Relaxed structures: amorphous SiO2/HfO2 with an oxide layer of 75% Ho and 25% Ga

Each slab has the added oxide between SiO2 below and HfO2 above. Learned potentials melted, quenched and relaxed it. DFT then relaxed only its middle, for up to 12 steps.

A slab (Ga2Hf24Ho6O108Si24), relaxed in r2SCAN:
164
Lattice="10.5 0 0 0 10.5 0 0 0 29" pbc="T T F"
O 4.413 2.258 5.195
O 3.94 5.146 5.245
O 2.058 3.404 5.384
O 4.41 7.723 5.5
O 5.436 10.142 5.587
O 2.868 0.084 5.656
Si 3.628 3.621 5.729
O 1.858 6.798 5.655
O 9.622 7.086 5.703
Si 4.308 0.776 5.944
O 0.536 1.276 5.893
O 7.02 7.79 5.861
Si 3.434 6.524 5.981
O 0.703 9.109 6.074
O 10.113 3.799 6.225
Si 5.616 8.594 6.15
Si 0.883 2.815 6.313
O 7.891 5.193 6.334
Si 0.564 7.515 6.331
Si 1.424 10.497 6.393
Si 8.194 6.815 6.455
O 8.135 2.381 7.046
Si 8.693 3.921 6.998
O 3.928 3.719 7.318
O 4.317 1.161 7.536
O 3.536 6.479 7.591
O 1.507 2.741 7.83
O 5.439 8.671 7.767
O 0.491 7.145 7.928
O 1.609 0.13 8.014
O 8.406 7.182 8.035
O 6.822 0.281 8.064
Si 7.302 1.797 8.33
Si 4.563 2.6 8.273
O 6.127 2.892 8.37
O 8.848 4.271 8.559
Si 1.221 1.483 8.817
Si 6.03 9.64 8.918
Si 9.74 7.282 8.974
Si 3.425 6.329 9.186
O 10.351 1.853 9.546
O 4.742 10.258 9.747
O 4.26 2.348 9.846
O 3.027 4.867 9.802
O 4.893 6.692 9.796
O 9.916 8.671 9.779
O 7.917 1.766 9.857
O 2.329 7.33 9.853
Si 8.518 4.938 9.957
O 6.97 8.897 9.98
O 2.184 1.12 10.115
O 6.957 5.141 10.117
O 9.524 6.177 10.13
Si 3.781 0.897 10.4
Si 9.248 2.221 10.677
Si 5.779 5.912 10.91
O 9.041 3.851 11.03
Si 3.199 4.612 11.446
Si 10.135 8.917 11.406
Si 2.166 7.389 11.476
Si 7.048 8.539 11.574
O 4.815 4.884 11.696
O 6.572 6.996 11.825
O 0.417 10.226 11.763
O 0.646 7.705 11.909
O 3.356 8.402 11.912
O 3.761 0.499 12
O 2.541 3.287 11.982
O 8.592 8.762 12.031
O 9.659 1.906 12.187
O 2.523 5.955 12.174
O 5.907 9.441 12.302
Ho 1.391 1.498 12.575
Si 4.309 9.521 12.604
Ho 8.978 3.798 13.416
O 6.802 4.024 13.531
O 4.003 9.318 14.151
O 0.443 3.417 14.355
O 8.536 5.946 14.425
O 1.663 0.887 14.625
Ga 6.686 5.488 14.695
O 8.41 2.243 14.831
Ga 6.589 2.686 14.903
O 5.553 6.84 14.947
O 5.229 1.56 15
Ho 3.501 7.1 15.151
O 0.995 6.469 15.339
Ho 3.604 0.404 15.562
Ho 10.322 1.588 15.655
Hf 1.253 4.513 15.821
O 3.235 4.711 16.001
Hf 9.527 6.702 15.954
O 6.597 4.188 16.093
O 9.204 8.688 16.327
O 3.332 8.661 16.525
O 9.833 4.871 16.712
O 0.921 2.845 17.084
O 7.794 6.51 17.284
Ho 7.098 8.529 17.313
O 9.505 0.882 17.523
O 4.561 0.459 17.707
O 4.97 5.773 17.836
Hf 3.592 4.297 18.02
Hf 6.899 4.705 18.028
O 1.637 5.095 18.015
Hf 10.147 9.417 18.038
O 1.617 10.349 17.956
O 0.409 7.613 18.313
O 5.383 3.26 18.446
Hf 3.496 9.31 18.354
Hf 10.241 3.952 18.487
O 8.278 3.283 18.571
O 5.411 8.453 18.677
O 8.27 9.52 18.737
O 2.985 2.594 19.062
Hf 8.637 1.204 19.354
Hf 4.891 1.543 19.37
Hf 1.527 1.251 19.465
Hf 1.478 6.475 19.495
Hf 4.947 6.734 19.597
O 3.06 7.791 19.567
O 10.416 2.422 19.726
O 6.707 0.851 19.789
O 3.361 5.302 19.899
O 6.579 5.512 19.898
O 10.331 10.436 19.942
O 3.3 0.166 20
O 10.383 5.28 19.965
O 1.513 1.319 21.615
O 5.015 1.317 21.613
O 8.515 1.317 21.613
O 1.514 6.57 21.623
O 5.013 6.568 21.617
O 8.519 6.566 21.62
O 1.516 4.044 21.815
O 5.015 4.043 21.814
O 8.518 4.041 21.813
O 1.516 9.292 21.812
O 5.017 9.291 21.81
O 8.52 9.29 21.813
Hf 3.266 5.158 22.106
Hf 6.767 5.155 22.104
Hf 10.266 5.157 22.107
Hf 3.266 10.406 22.098
Hf 6.769 10.404 22.097
Hf 10.267 10.406 22.099
Hf 1.515 2.57 23.201
Hf 5.016 2.567 23.199
Hf 8.516 2.567 23.199
Hf 1.516 7.822 23.205
Hf 5.017 7.821 23.202
Hf 8.518 7.82 23.203
O 3.268 1.275 23.569
O 6.766 1.276 23.567
O 10.263 1.274 23.572
O 3.265 3.716 23.629
O 6.766 3.716 23.627
O 10.266 3.715 23.629
O 3.272 6.526 23.578
O 6.764 6.527 23.572
O 10.264 6.524 23.581
O 3.266 8.968 23.625
O 6.768 8.968 23.624
O 10.269 8.966 23.628

A slab (Ga2Hf24Ho6O108Si24), relaxed in r2SCAN:
164
Lattice="10.5 0 0 0 10.5 0 0 0 29" pbc="T T F"
O 0.461 9.756 5.086
O 0.655 1.933 5.191
O 9.621 7.134 5.281
O 3.019 0.403 5.519
O 9.746 4.379 5.585
Si 1.363 0.512 5.695
Si 9.87 8.713 5.779
O 8.379 9.39 5.769
Si 10.28 2.947 6.176
Si 9.252 5.818 6.229
O 5.738 10.232 6.199
O 7.651 5.815 6.634
O 3.642 8.702 6.637
Si 4.124 10.233 6.576
O 8.962 2.128 6.714
O 4.944 6.432 6.712
Si 7.14 9.61 6.826
O 2.16 6.698 7.175
O 0.056 8.493 7.232
O 1.25 0.537 7.312
Si 3.674 7.267 7.347
Si 6.43 6.566 7.427
O 0.745 3.134 7.492
O 6.796 8.162 7.49
O 10.139 5.967 7.585
Si 0.728 7.141 7.828
O 7.773 0.113 7.94
O 4.055 0.388 8.07
Si 8.644 1.46 8.166
Si 0.999 1.764 8.348
O 6.143 5.999 8.948
O 3.961 7.389 8.943
O 10.055 1.341 8.992
O 7.728 2.493 9.008
O 2.292 1.97 9.285
O 0.905 7.38 9.407
Si 3.283 0.662 9.452
Si 4.886 6.421 9.897
O 2.192 10.058 9.97
O 4.276 4.998 10.419
O 4.384 0.842 10.61
Si 7.714 2.905 10.565
O 8.632 4.231 10.783
O 6.206 3.237 10.978
Si 0.772 7.197 10.989
O 5.333 7.252 11.227
O 8.251 1.667 11.442
O 9.789 6.576 11.356
Si 1.469 10.127 11.437
O 0.029 0.353 11.54
O 1.826 6.064 11.514
Si 4.948 4.04 11.569
O 1.152 8.57 11.766
Si 9.237 5.153 11.953
O 3.926 2.896 12.112
Si 4.002 1.247 12.152
Si 9.122 0.629 12.324
O 2.483 0.555 12.374
O 0.114 4.395 12.511
O 8.18 9.776 12.469
O 5.51 5.083 12.705
Si 5.421 6.729 12.774
Si 1.383 5.372 12.908
O 8.274 5.235 13.226
O 5.03 0.777 13.267
O 6.722 7.554 13.479
Si 8.09 8.618 13.607
O 2.341 4.347 13.716
O 4.121 6.991 13.674
O 9.458 1.271 13.751
O 9.458 7.914 13.924
O 1.251 6.528 14.047
Ho 0.536 2.681 14.174
Ho 6.253 0.675 14.97
Hf 3.004 5.9 15.016
O 7.588 9.305 15.018
Hf 8.23 4.824 15.179
O 10.002 4.066 15.26
O 7.141 2.929 15.394
O 1.738 1.8 15.723
Ho 0.041 7.736 15.781
O 6.407 5.663 15.88
Hf 6.514 7.707 15.941
O 3.706 4.316 16.049
O 1.752 9.272 16.015
O 5.303 9.412 15.997
Ga 3.263 2.585 16.224
O 4.392 7.042 16.241
O 4.73 1.483 16.305
O 8.647 6.586 16.287
O 1.727 6.37 16.566
Hf 3.519 8.838 16.676
Si 7.262 2.826 16.999
O 7.285 1.18 17.288
O 8.267 4.027 17.434
Ho 1.222 0.451 17.503
O 9.917 9.449 17.521
Ho 4.964 5.351 17.559
O 6.864 7.803 17.919
O 9.994 1.63 18.017
O 5.969 3.169 17.998
Ga 8.738 0.323 18.089
O 3.063 2.321 18.138
O 3.401 10.252 18.176
O 3.074 7.747 18.325
Hf 4.901 1.284 18.371
Hf 8.275 6.106 18.442
O 10.215 6.974 18.423
Hf 1.672 6.203 18.586
O 1.093 4.402 19.107
O 3.447 5.18 19.097
O 6.408 5.536 19.118
O 5.629 10.306 19.416
Hf 10.081 8.652 19.637
O 1.195 9.868 19.555
O 8.388 9.866 19.613
Ho 10.01 3.053 19.65
Hf 2.817 3.41 19.822
Hf 6.592 8.655 19.819
O 8.613 4.743 19.892
Hf 3.012 8.94 19.876
Hf 6.83 3.744 19.969
O 8.055 2.203 20.248
O 4.792 2.47 20.175
O 8.313 7.416 20.215
O 1.456 7.448 20.293
O 4.798 7.825 20.337
O 1.374 2.144 20.384
O 3.056 3.447 21.949
O 6.558 3.448 21.949
O 3.059 8.698 21.947
O 6.561 8.699 21.946
O 10.061 8.699 21.945
O 10.059 3.446 21.952
O 3.058 0.92 22.142
O 6.56 0.922 22.143
O 10.058 0.919 22.145
O 3.059 6.171 22.145
O 6.556 6.17 22.144
O 10.056 6.171 22.146
Hf 1.308 2.034 22.433
Hf 4.809 2.035 22.431
Hf 8.31 2.036 22.435
Hf 1.307 7.284 22.429
Hf 4.808 7.286 22.43
Hf 8.306 7.285 22.432
Hf 3.057 4.698 23.534
Hf 6.555 4.698 23.534
Hf 10.057 4.698 23.535
Hf 3.058 9.949 23.531
Hf 6.559 9.949 23.531
Hf 10.058 9.946 23.533
O 1.308 3.403 23.906
O 4.807 3.402 23.904
O 8.309 3.404 23.906
O 1.307 8.653 23.901
O 4.81 8.654 23.902
O 8.308 8.653 23.903
O 1.309 0.594 23.959
O 4.808 0.595 23.956
O 8.307 0.595 23.961
O 1.307 5.844 23.957
O 4.807 5.844 23.958
O 8.304 5.844 23.96

A slab (Ga2Hf24Ho6O108Si24), relaxed in r2SCAN:
164
Lattice="10.5 0 0 0 10.5 0 0 0 29" pbc="T T F"
O 3.448 8.718 5.19
O 0.634 7.739 5.344
O 6.03 9.548 5.319
O 8.596 8.468 5.678
O 4.009 0.845 5.786
Si 2.166 7.961 5.915
Si 4.506 9.771 5.901
O 7.993 0.663 5.951
O 9.42 3.087 6.069
O 2.666 6.396 6.141
Si 7.485 9.611 6.092
O 9.349 5.873 6.161
Si 9.773 7.464 6.234
O 10.472 0.589 6.335
O 3.148 3.468 6.253
Si 9.185 1.55 6.629
Si 3.411 1.947 6.848
Si 2.521 4.906 6.85
Si 9.834 4.478 6.875
O 0.948 4.583 7.023
O 1.863 9.152 7.03
Si 1.078 0.036 7.391
O 2.069 1.305 7.507
O 4.611 9.432 7.498
O 7.209 9.273 7.655
O 10.144 7.732 7.811
O 4.399 2.02 8.146
O 8.902 1.745 8.229
O 3.348 5.159 8.207
O 9.188 4.302 8.363
Si 5.838 8.989 8.453
O 0.243 10.16 8.731
O 5.655 7.423 8.841
O 1.864 7.407 8.949
Si 0.539 8.448 8.925
O 6.752 2.715 9.012
Si 8.396 2.988 9.119
O 5.871 0.009 9.316
Si 5.52 1.64 9.26
Si 2.613 6.031 9.412
O 1.752 4.992 10.317
O 3.775 6.509 10.413
Si 5.178 7.204 10.429
O 0.011 8.211 10.408
O 4.883 2.038 10.725
O 8.773 2.809 10.66
O 5.102 8.722 11.01
O 8.337 7.402 11.454
Si 9.451 8.598 11.53
O 6.036 6.373 11.562
O 8.961 10.079 11.625
Si 2.129 4.635 11.869
Ho 8.287 1.524 12.229
O 3.635 4.364 12.242
O 6.089 0.479 12.287
Si 5.211 1.945 12.316
O 1.12 3.443 12.427
Si 5.534 9.47 12.387
Si 7.181 7.09 12.525
O 1.724 6.045 12.702
O 6.412 2.941 12.826
O 10.267 8.015 12.884
O 9.802 5.188 13.033
O 6.725 8.577 13.037
Si 0.264 6.463 13.236
O 4.038 1.901 13.376
O 4.301 9.374 13.419
Si 10.499 3.792 13.604
Ho 5.235 4.848 13.574
O 9.322 2.695 13.805
O 7.261 6.155 13.817
O 4.284 6.765 14.18
Si 4.383 8.299 14.632
O 9.057 10.017 14.609
O 0.397 6.765 14.794
Ho 2.655 2.416 14.9
O 0.961 3.958 14.912
Ga 9.982 8.476 14.885
O 2.028 0.438 15.315
O 6.827 1.014 15.347
O 3.736 4.342 15.283
Ho 7.756 2.927 15.513
Ho 2.395 6.093 15.467
O 3.014 8.42 15.536
O 6.277 4.561 15.603
O 5.683 8.576 15.57
Ga 7.641 6.109 15.793
Hf 7.463 9.761 15.79
O 8.506 7.797 15.907
O 8.941 4.807 16.031
O 0.748 8.687 16.246
Si 2.134 9.716 16.314
O 3.704 2.438 17.012
Hf 4.767 4.295 17.031
O 3.882 6.167 17.266
O 8.869 2.568 17.391
O 1.311 5.875 17.409
O 3.585 9.911 17.382
O 6.693 6.417 17.463
O 8.952 9.987 17.512
O 6.164 2.768 17.619
Hf 10.14 4.524 17.611
O 6.306 9.982 17.648
O 0.916 2.788 17.695
O 1.243 10.303 17.738
Ho 5.06 7.99 17.753
Hf 4.926 1.068 17.93
Hf 10.1 8.194 17.969
Hf 10.152 1.155 18.124
O 9.413 6.389 18.071
O 3.59 4.326 18.93
Hf 2.498 6.063 19.021
Hf 2.275 2.81 19.198
Hf 7.492 2.897 19.198
O 8.819 4.407 19.197
Hf 7.689 6.28 19.227
O 3.375 7.969 19.19
Hf 2.433 9.772 19.285
Hf 7.556 9.888 19.267
O 3.508 1.102 19.368
O 8.679 8.245 19.422
O 8.71 1.127 19.528
O 0.888 8.249 19.516
O 6.143 1.109 19.642
O 6.206 8.108 19.64
O 0.924 1.147 19.739
O 1.09 4.576 19.653
O 6.352 4.627 19.663
O 2.116 2.865 21.315
O 7.366 2.855 21.316
O 2.119 6.353 21.31
O 7.368 6.357 21.313
O 2.118 9.856 21.314
O 7.369 9.851 21.315
O 4.841 2.854 21.509
O 10.089 2.859 21.506
O 4.843 6.354 21.506
O 10.092 6.357 21.503
O 4.842 9.853 21.506
O 10.094 9.86 21.509
Hf 0.706 1.11 21.799
Hf 5.957 1.104 21.799
Hf 0.709 4.608 21.796
Hf 5.958 4.606 21.799
Hf 0.709 8.105 21.794
Hf 5.961 8.104 21.799
Hf 3.372 2.856 22.897
Hf 8.623 2.856 22.899
Hf 3.373 6.354 22.895
Hf 8.626 6.355 22.896
Hf 3.374 9.853 22.896
Hf 8.624 9.854 22.898
O 2.08 1.111 23.268
O 4.52 1.102 23.322
O 7.329 1.105 23.269
O 9.77 1.107 23.324
O 2.081 4.612 23.272
O 4.523 4.604 23.323
O 7.332 4.608 23.269
O 9.773 4.606 23.322
O 2.082 8.105 23.266
O 4.522 8.104 23.323
O 7.333 8.106 23.273
O 9.774 8.104 23.319

A slab (Ga2Hf24Ho6O108Si24), relaxed in r2SCAN:
164
Lattice="10.5 0 0 0 10.5 0 0 0 29" pbc="T T F"
O 0.962 0.732 5.321
O 6.463 9.793 5.268
O 8.982 10.395 5.328
O 3.79 0.089 5.549
O 8.366 7.775 5.505
O 9.45 2.54 5.569
O 7.145 3.904 5.648
Si 7.912 9.303 5.846
Si 9.97 1.032 5.929
O 9.337 5.275 5.878
O 4.889 5.607 5.952
O 4.597 8.189 5.996
Si 5.062 9.721 6.106
Si 2.286 0.317 6.185
O 4.737 3.018 6.191
Si 8.681 3.822 6.216
Si 5.747 4.28 6.383
Si 9.066 6.73 6.56
Si 4.341 6.861 6.857
O 0.046 7.358 6.89
O 1.889 9.407 6.897
O 2.49 1.681 7.059
O 2.732 6.909 7.202
Si 3.699 2.698 7.381
O 9.979 0.842 7.545
Si 1.471 7.931 7.454
O 7.829 9.237 7.48
O 5.452 10.163 7.645
O 8.748 3.639 7.836
O 8.011 6.479 7.82
O 3.157 4.156 7.921
O 6.177 4.528 7.934
O 5.326 6.929 8.166
Si 6.609 5.971 8.541
Si 6.807 9.943 8.535
O 4.516 2.015 8.6
O 0.675 4.201 8.56
O 1.49 8.042 9.034
O 7.815 0.641 9.079
Si 9.46 0.811 9.078
Si 9.724 3.73 9.132
Si 2.157 4.346 9.213
O 9.746 2.243 9.781
O 6.579 9.06 9.839
O 10.37 10.263 9.939
Si 3.508 1.714 9.985
O 2.489 0.379 10.089
O 2.537 3.042 10.123
O 2.167 5.748 10.085
O 6.69 5.874 10.109
O 9.253 4.706 10.331
Si 2.151 7.382 10.348
O 3.687 7.74 10.755
Si 1.217 10.15 10.91
O 4.519 1.603 11.221
O 1.258 8.422 11.328
Si 7.03 9.157 11.396
Si 6.884 6.31 11.614
O 7.746 7.684 11.69
O 8.192 10.108 11.913
Si 9.297 4.846 11.982
O 5.594 9.14 12.122
Si 4.477 7.947 12.175
O 5.441 6.55 12.34
O 1.016 0.137 12.408
O 7.631 5.124 12.405
O 10.021 6.199 12.398
O 9.69 3.459 12.67
Si 4.738 2.115 12.768
O 6.327 2.533 12.938
Ho 9.749 8.282 12.905
Ho 8.256 1.578 12.97
O 3.997 3.5 13.112
O 3.49 8.239 13.354
O 4.377 0.929 13.802
Ho 5.632 4.579 13.882
Ho 1.941 9.981 14.469
O 7.348 0.272 14.585
O 9.534 1.574 14.605
O 8.323 7.366 14.59
O 10.259 9.401 14.649
Ho 0.334 3.204 14.731
O 0.384 5.402 15.112
O 4.482 6.009 15.053
O 5.856 8.47 15.139
O 8.526 4.012 15.207
Ga 3.83 7.8 15.246
Hf 5.411 0.045 15.314
O 1.951 7.828 15.404
O 1.592 1.457 15.509
Hf 9.092 5.828 15.732
O 3.713 9.633 15.679
Hf 9.032 0.051 15.795
Si 7.221 7.903 15.764
O 5.958 3.811 15.924
Ga 7.59 3.13 16.536
O 6.997 6.467 16.527
Ho 1.697 6.212 16.703
O 7.959 9.004 16.682
Hf 5.086 5.406 16.95
O 0.202 3.378 16.976
O 5.465 0.756 17.117
O 8.094 1.468 17.105
O 3.278 4.497 17.22
O 9.964 6.662 17.326
O 3.948 7.161 17.389
Hf 1.287 1.54 17.47
O 10.202 0.338 17.622
O 2.869 0.629 18.103
O 8.22 4.106 18.069
O 5.605 4.505 18.675
O 1.46 8.053 18.686
Hf 10.351 4.09 18.825
Hf 4.628 0.725 18.882
O 1.401 5.385 18.875
Hf 8.571 0.718 19.014
O 1.462 2.829 19.119
Hf 10.114 7.573 19.11
Hf 3.072 4.129 19.205
Hf 3.317 7.731 19.217
O 6.732 1.682 19.333
Hf 7.018 3.608 19.595
O 9.339 2.398 19.732
O 4.396 9.341 19.69
O 9.269 9.341 19.659
O 4.201 2.482 19.772
O 9.478 5.804 19.81
O 3.91 5.929 19.83
O 2.827 0.613 21.404
O 8.08 0.619 21.39
O 2.828 4.103 21.411
O 8.08 4.115 21.39
O 2.83 7.601 21.404
O 8.082 7.613 21.387
O 0.105 0.615 21.599
O 5.351 0.615 21.588
O 0.106 4.113 21.603
O 5.353 4.113 21.593
O 0.108 7.616 21.595
O 5.354 7.611 21.584
Hf 4.233 2.363 21.89
Hf 9.489 2.365 21.882
Hf 4.235 5.861 21.889
Hf 9.491 5.865 21.878
Hf 4.237 9.361 21.881
Hf 9.492 9.365 21.879
Hf 1.573 0.611 22.991
Hf 6.821 0.616 22.973
Hf 1.571 4.11 22.995
Hf 6.824 4.115 22.975
Hf 1.572 7.61 22.988
Hf 6.824 7.614 22.97
O 8.111 2.369 23.347
O 8.112 5.869 23.342
O 8.111 9.366 23.34
O 0.42 2.362 23.419
O 2.864 2.355 23.368
O 5.672 2.365 23.409
O 0.42 5.865 23.415
O 2.863 5.86 23.363
O 5.673 5.868 23.409
O 0.421 9.363 23.416
O 2.864 9.356 23.352
O 5.673 9.365 23.402

A slab (Ga2Hf24Ho6O108Si24), relaxed in r2SCAN:
164
Lattice="10.5 0 0 0 10.5 0 0 0 29" pbc="T T F"
O 3.967 4.629 5.245
O 3.258 1.998 5.48
O 1.226 3.705 5.536
O 4.621 7.228 5.577
Si 2.859 3.557 5.84
O 6.643 5.344 5.907
Si 5.016 5.669 5.992
O 6.356 9.007 6.242
O 9.648 1.973 6.308
O 9.304 4.615 6.288
O 8.404 7.239 6.346
O 3.869 9.921 6.296
Si 10.417 3.417 6.518
Si 4.815 8.59 6.511
O 8.76 9.915 6.469
Si 3.644 0.997 6.726
Si 8.084 5.656 6.672
Si 7.81 8.662 6.874
Si 8.967 0.831 7.257
O 5.014 1.647 7.315
O 2.965 3.715 7.451
O 4.716 5.544 7.569
O 7.546 1.38 7.815
O 2.458 1.23 7.869
O 0.539 3.223 8.037
O 4.599 8.04 8.041
O 2.336 6.853 8.225
O 8.011 5.58 8.301
Si 2.073 2.758 8.403
Si 6.07 1.26 8.462
Si 3.93 6.607 8.467
O 7.625 8.585 8.507
O 9.85 0.458 8.551
O 5.637 10.237 8.831
O 10.43 6.488 9.025
O 0.984 8.976 9.117
Si 1.242 7.369 9.306
Si 9.089 5.713 9.499
Si 6.603 9.209 9.615
Si 0.186 10.232 9.725
O 6.018 2.068 9.855
O 9.491 4.22 9.915
O 2.412 2.913 9.966
O 4.136 6.261 10.012
O 1.26 0.691 10.387
O 6.061 8.115 10.557
O 1.731 6.907 10.789
O 8.403 2.116 10.911
O 8.399 6.298 10.873
O 9.725 9.719 10.938
O 7.261 10.383 10.893
Si 6.878 1.622 11.154
Si 1.732 2.019 11.17
Si 9.432 3.297 11.213
Si 3.213 6.486 11.335
O 0.392 2.834 11.597
Si 8.567 10.003 12.011
O 3.445 5.032 12.08
Si 8.327 5.754 12.399
O 3.712 7.594 12.353
O 2.579 1.665 12.452
O 6.242 1.891 12.545
O 8.875 4.21 12.479
Ho 5.77 7.83 12.577
O 8.177 8.543 12.688
O 8.62 0.527 13.208
O 6.95 6.014 13.184
O 9.498 6.456 13.345
Si 3.378 4.901 13.68
O 5.688 9.578 13.712
Si 9.082 7.948 13.944
O 10.457 8.787 13.949
O 1.908 5.507 14.096
O 0.508 2.549 14.273
O 3.523 3.455 14.338
O 2.334 9.954 14.445
Ho 6.663 0.982 14.484
Hf 2.561 1.76 14.483
Ho 10.395 4.554 14.526
O 4.35 5.803 14.704
Ga 4.215 9.673 14.801
O 4.412 0.976 15.123
Si 1.107 9.08 15.058
O 8.24 7.745 15.288
O 8.041 2.421 15.521
Ho 9.864 1.234 15.585
Ho 6.676 6.114 15.573
O 8.515 4.971 15.804
O 1.651 7.755 15.771
O 4.627 8.279 15.924
O 8.037 10.284 15.945
Hf 2.672 6.041 16.011
O 1.632 1.811 16.34
O 0.369 9.853 16.275
O 1.023 4.839 16.374
Hf 8.059 3.563 17.162
O 6.245 4.768 17.269
Hf 8.178 8.914 17.299
O 3.322 4.707 17.447
O 6.707 7.302 17.541
O 9.918 2.507 17.614
Hf 1.597 3.331 17.654
O 3.076 7.156 17.797
O 9.876 7.665 17.849
O 6.431 2.36 17.869
Hf 4.84 8.451 17.895
Ga 4.91 3.562 18.037
Ho 1.372 8.681 17.997
O 3.434 2.409 18.05
O 6.338 9.764 18.215
O 3.456 9.815 18.252
O 8.762 10.337 18.651
O 8.467 4.938 18.787
O 1.212 4.939 19.077
Hf 6.668 5.99 19.206
O 1.117 10.389 19.219
Hf 2.988 0.931 19.307
Hf 6.729 0.948 19.257
Hf 10.074 1.182 19.287
Hf 3.049 5.846 19.329
Hf 10.003 6.253 19.268
O 4.9 4.748 19.515
O 1.364 2.311 19.657
O 4.914 7.332 19.666
O 8.309 2.119 19.839
O 1.351 7.347 19.796
O 8.231 7.252 19.847
O 4.894 1.555 19.867
O 3.092 0.897 21.421
O 6.589 0.899 21.419
O 10.088 0.897 21.416
O 3.092 6.147 21.419
O 6.585 6.148 21.421
O 10.09 6.146 21.417
O 3.093 3.424 21.612
O 6.587 3.425 21.613
O 10.092 3.422 21.612
O 3.093 8.674 21.613
O 6.588 8.676 21.611
O 10.09 8.674 21.611
Hf 1.342 2.308 21.899
Hf 4.84 2.307 21.904
Hf 8.339 2.309 21.901
Hf 1.34 7.56 21.898
Hf 4.841 7.557 21.902
Hf 8.339 7.56 21.901
Hf 3.092 4.894 23.003
Hf 6.589 4.893 23.005
Hf 10.092 4.894 23
Hf 3.093 10.143 23.003
Hf 6.591 10.145 23.003
Hf 10.091 10.147 23.001
O 1.337 0.94 23.373
O 4.844 0.938 23.379
O 8.342 0.938 23.376
O 1.343 3.746 23.427
O 4.839 3.744 23.434
O 8.34 3.744 23.427
O 1.338 6.188 23.37
O 4.84 6.187 23.377
O 8.342 6.185 23.371
O 1.343 8.998 23.425
O 4.841 8.995 23.43
O 8.339 8.996 23.427

A slab (Ga2Hf24Ho6O108Si24), relaxed in r2SCAN:
164
Lattice="10.5 0 0 0 10.5 0 0 0 29" pbc="T T F"
O 2.502 4.258 5.095
O 5.231 5.897 5.317
O 10.445 3.09 5.513
Si 3.899 4.96 5.744
O 7.493 2.953 5.938
O 7.966 6.501 5.973
Si 1.437 3.488 6.108
O 4.702 3.563 6.072
Si 9.06 3.06 6.453
Si 6.396 6.218 6.461
O 0.376 6.528 6.486
O 3.147 6.063 6.717
O 2.119 2.193 6.772
Si 6.14 3.351 6.821
Si 9.309 6.097 6.856
O 9.16 4.525 7.098
O 5.918 7.503 7.316
O 6.425 4.864 7.398
Si 1.668 5.991 7.407
O 9.197 1.808 7.487
O 1.319 4.409 7.467
O 5.834 2.175 7.89
O 3.481 0.656 8.136
O 5.696 10.062 8.055
Si 2.323 1.757 8.324
O 9.209 6.753 8.305
Si 6.169 8.598 8.476
Si 5.029 0.92 8.555
O 7.749 8.847 8.667
O 0.892 1.212 8.846
O 1.892 6.64 8.887
Si 9.854 1.72 8.969
Si 8.75 7.797 9.403
O 2.99 2.667 9.523
O 9.702 3.154 9.661
O 9.167 0.558 9.87
O 5.572 8.382 9.99
O 10 8.598 10.008
O 5.138 1.182 10.159
O 3.59 5.402 10.303
Si 2.073 5.995 10.366
O 0.9 4.926 10.603
O 8.032 7.05 10.627
Si 3.905 2.133 10.771
O 6.245 5.186 10.835
Si 10.012 9.971 10.853
Si 10.208 3.908 11.025
O 1.061 10.315 11.044
Ho 7.097 0.273 11.261
Si 4.725 4.93 11.372
O 4.57 3.337 11.534
O 8.896 4.74 11.533
Si 7.638 5.743 11.481
O 2.016 7.076 11.56
O 3.155 1.148 11.76
O 0.284 2.77 11.987
O 9.023 10.096 12.109
O 7.181 2.091 12.174
Ho 5.02 7.967 12.246
Si 2.07 0.073 12.271
O 2.896 9.187 12.611
O 4.445 5.75 12.717
O 6.31 9.669 12.838
Si 1.774 7.907 12.949
O 7.184 6.311 12.952
O 0.37 8.564 13.172
O 1.292 0.734 13.508
Ga 1.366 2.669 13.46
Si 7.113 2.413 13.739
O 3.168 3.063 13.865
O 0.977 4.587 13.927
O 7.416 3.997 14.05
O 2.438 7.218 14.221
Ho 9.764 10.116 14.235
O 5.626 1.935 14.295
Si 7.572 5.595 14.406
O 5.194 7.932 14.351
O 8.244 1.575 14.564
Ho 3.248 5.257 14.649
Ga 6.433 9.258 14.707
O 8.947 6.323 14.85
Si 4.254 2.486 14.979
O 0.658 2.49 15.267
Si 0.488 4.129 15.393
O 8.127 9.245 15.429
O 4.699 3.869 15.7
Ho 3.584 8.389 15.807
O 3.412 1.524 15.949
O 6.811 5.75 15.855
O 1.816 9.67 15.965
O 9.537 4.284 16.113
O 5.352 9.897 16.101
O 9.959 0.409 16.357
O 1.616 4.791 16.35
O 4.075 6.277 16.465
Hf 1.598 0.935 16.615
Ho 8.713 2.287 16.572
Hf 8.869 6.094 16.892
Hf 5.416 5.001 17.294
O 9.859 7.81 17.504
Hf 8.854 9.614 17.489
O 6.852 3.239 17.614
O 0.246 2.633 17.83
O 7.506 0.635 17.958
O 7.098 8.485 17.982
O 3.84 8.718 17.971
Hf 5.552 9.791 18.044
O 3.493 3.766 18.169
Hf 1.498 4.39 18.333
O 7.459 5.749 18.267
O 10.212 5.508 18.49
O 2.153 0.996 18.593
O 9.99 10.359 18.976
O 5.134 0.941 19.071
O 5.089 6.128 19.061
O 2.045 6.113 19.17
Hf 6.903 2.185 19.281
Hf 3.599 2.236 19.433
Hf 0.17 7.303 19.406
Hf 0.138 1.597 19.541
Hf 6.916 7.17 19.518
Hf 3.555 7.428 19.461
O 8.835 2.612 19.852
O 1.712 3.131 20.017
O 5.349 3.249 20.038
O 8.812 7.962 19.999
O 1.764 8.444 19.999
O 5.376 8.535 20
O 0.063 1.904 21.622
O 3.56 1.904 21.622
O 7.062 1.906 21.621
O 0.064 7.154 21.624
O 3.562 7.154 21.625
O 7.065 7.155 21.624
O 0.069 4.431 21.818
O 3.567 4.43 21.818
O 7.068 4.433 21.816
O 0.067 9.68 21.818
O 3.566 9.68 21.818
O 7.067 9.681 21.815
Hf 1.817 3.316 22.108
Hf 5.317 3.317 22.105
Hf 8.817 3.318 22.106
Hf 1.816 8.566 22.109
Hf 5.316 8.568 22.107
Hf 8.816 8.567 22.108
Hf 0.067 0.653 23.206
Hf 3.567 0.653 23.206
Hf 7.068 0.653 23.204
Hf 0.069 5.902 23.208
Hf 3.569 5.901 23.208
Hf 7.069 5.902 23.207
O 1.813 1.946 23.581
O 5.314 1.947 23.577
O 8.814 1.947 23.577
O 1.82 4.754 23.633
O 5.32 4.755 23.632
O 8.818 4.755 23.631
O 1.814 7.196 23.583
O 5.315 7.197 23.579
O 8.817 7.197 23.581
O 1.818 10.004 23.632
O 5.319 10.005 23.631
O 8.817 10.005 23.631
